Relaxed structures from a DFT study of B on Si's site next to C on O's site in SiO2 (P3221)

They can include metastable forms, forms that only their symmetry keeps from distorting, and reference structures, such as a clean host or a free molecule. Many lattices were held, and may come from another functional. Learned potentials proposed many of the starting structures, and made any amorphous part.

A supercell with the defect (1 B, 1 C, 95 O and 47 Si atoms, charge +1), relaxed in r2SCAN:
144
Lattice="-12.2981 4.2602 0 -2.4596 -12.7805 0 7.3788 4.2602 10.8321" pbc="T T T"
Si -3.508 -6.494 0.008
Si -8.553 -6.273 0.01
Si -6.043 -2.062 0.01
Si -11.003 -2.015 0.011
Si -8.556 2.333 0
B -13.395 -6.237 0.545
O -4.57 -10.321 0.606
O -7.089 -6.054 0.646
O -9.532 -1.804 0.627
O -11.976 2.542 0.641
O -7.109 2.645 0.641
O -2.173 -5.945 0.722
O -4.635 -1.669 0.695
O -12.089 -6.136 0.798
O -4.626 -6.879 1.101
O -2.154 -2.412 1.144
O -4.64 1.831 1.126
O -9.574 -6.749 1.174
O -7.073 -2.561 1.152
O -12.016 -2.503 1.177
O -9.534 1.776 1.154
O -2.078 -10.889 1.364
Si -6.056 -6.572 1.779
Si -1.162 -6.509 1.85
Si -8.526 -2.298 1.794
Si -3.605 -2.215 1.812
Si -10.993 1.999 1.808
Si -6.102 2.066 1.779
Si -3.636 -10.742 1.852
Si -10.979 -6.58 1.926
O -1.717 -7.913 2.436
O -4.093 -3.639 2.394
O -11.539 0.604 2.408
O -1.657 0.625 2.443
O -6.654 0.668 2.369
O -6.594 -7.932 2.459
O -9.079 -3.665 2.454
O -11.451 -7.972 2.568
O -5.922 -5.444 2.926
O -8.445 -1.164 2.943
O -3.64 -9.61 2.996
O -10.948 -5.42 3.035
O -1.095 -5.424 3.034
O 1.39 -1.177 3.004
O -3.535 -1.135 3.013
O -6.032 3.131 2.992
Si -7.562 -8.494 3.625
Si -2.636 -8.511 3.634
Si -5.025 -4.265 3.556
Si -10.032 -4.23 3.629
Si -0.18 -4.225 3.598
Si -7.521 0.002 3.563
Si -2.613 0.038 3.615
Si -9.972 4.195 3.706
O -8.496 -7.308 4.204
O -11.011 -3.074 4.188
O -5.987 -3.121 4.161
O -1.136 -3.053 4.161
O -3.553 1.21 4.201
O -3.532 -7.352 4.3
O -8.474 1.097 4.267
O 1.383 1.085 4.328
O -1.681 -9.176 4.749
O -6.531 -0.607 4.695
O -9.113 -4.817 4.826
O -4.107 -4.835 4.761
O 0.739 -4.809 4.793
O -1.675 -0.544 4.796
O -4.216 3.679 4.836
O -9.049 3.57 4.875
Si -6.057 -2.011 5.329
Si -8.567 -6.224 5.404
Si -3.604 -6.209 5.439
Si 1.246 -6.228 5.368
Si -1.138 -1.959 5.352
Si -3.621 2.29 5.405
Si -8.529 2.165 5.477
Si 1.302 2.249 5.45
O -9.557 -1.776 5.934
O 0.355 -1.795 5.928
O -7.091 -6.002 6.02
O -4.616 -1.809 6.032
O -2.147 2.529 6.011
O -2.155 -5.972 6.099
O -7.07 2.33 6.143
O 2.762 2.503 6.085
O -7.101 -2.52 6.458
O -4.624 -6.678 6.608
O 0.299 -6.742 6.572
O 2.76 -2.594 6.64
O -2.103 -2.463 6.551
O -4.56 1.715 6.593
O 0.295 1.805 6.635
O -7.071 6.011 6.579
Si -8.572 -2.31 7.08
Si -6.108 -6.484 7.199
Si -1.155 -6.53 7.241
Si 1.264 -2.287 7.168
Si -3.566 -2.248 7.171
Si -1.189 2.047 7.22
Si 3.767 1.97 7.234
Si -6.004 1.914 7.276
O -1.681 -7.93 7.842
O -9.09 -3.664 7.78
O -4.024 -3.66 7.843
O 0.684 -3.638 7.823
O 3.265 0.569 7.846
O -1.714 0.668 7.875
O -4.145 4.931 7.888
O -6.41 0.493 7.971
O 3.789 -5.418 8.232
O -6.079 -5.297 8.331
O 1.267 -1.111 8.275
O -3.553 -1.148 8.357
O -5.955 3.07 8.403
O 3.843 3.072 8.418
O -1.188 3.193 8.363
O -1.087 -5.461 8.452
Si -5.049 -4.233 8.92
Si 2.314 -8.526 8.993
Si -0.169 -4.272 9.036
Si -7.365 -0.317 8.975
Si 2.358 -0.149 8.974
Si -2.627 0.003 9.024
Si -5.061 4.256 9.041
Si -0.171 4.264 9.015
O -6.042 -2.796 9.115
O 1.39 -7.378 9.651
O -1.128 -3.161 9.705
O -3.607 1.096 9.698
O -6.004 5.391 9.691
O -1.024 5.482 9.669
C -6.362 -1.785 9.835
O 1.572 0.967 9.826
O 3.334 -1.088 9.857
O 4.296 -3.62 10.085
O 0.749 3.515 10.112
O 5.784 3.682 10.123
O -4.299 -4.801 10.221
O 0.856 -4.847 10.151
O -1.689 -0.637 10.175
O -4.111 3.64 10.195
Si 1.324 -6.246 10.805
Si 6.246 2.295 10.815
